Relaxed surfaces of Mg2Ge (Fm-3m)

Miller indices refer to the conventional cell with roughly a = 6.4 Å. A slab's termination, or an adsorbate's site, needn't be the most stable one. Unless it was free, the lattice is the bulk crystal's, which may come from another functional.

A (111) slab (4 Ge and 8 Mg atoms), relaxed in r2SCAN+rVV10:
12
Lattice="4.4919 0 0 -2.246 3.8901 0 0 0 27.1567" pbc="T T F"
Mg 2.246 1.297 7.336
Ge 0 0 8.019
Mg 0 2.593 9.012
Mg 0 0 10.814
Ge 0 2.593 11.748
Mg 2.246 1.297 12.659
Mg 0 2.593 14.497
Ge 2.246 1.297 15.408
Mg 0 0 16.343
Mg 2.246 1.297 18.145
Ge 0 0 19.138
Mg 0 2.593 19.821

A (111) slab (6 Ge and 12 Mg atoms), relaxed in r2SCAN+rVV10 with the first 6 atoms held:
18
Lattice="4.4919 0 0 -2.246 3.8901 0 0 0 34.4919" pbc="T T F"
Mg 0 2.593 14.495
Ge 2.246 1.297 15.412
Mg 0 0 16.329
Mg 2.246 1.297 18.163
Ge 0 0 19.08
Mg 0 2.593 19.997
Mg 2.246 1.297 7.336
Ge 0 0 8.019
Mg 0 2.593 9.012
Mg 0 0 10.814
Ge 0 2.593 11.748
Mg 2.246 1.297 12.659
Mg 0 0 21.833
Ge 0 2.593 22.744
Mg 2.246 1.297 23.678
Mg 0 2.593 25.48
Ge 2.246 1.297 26.473
Mg 0 0 27.156
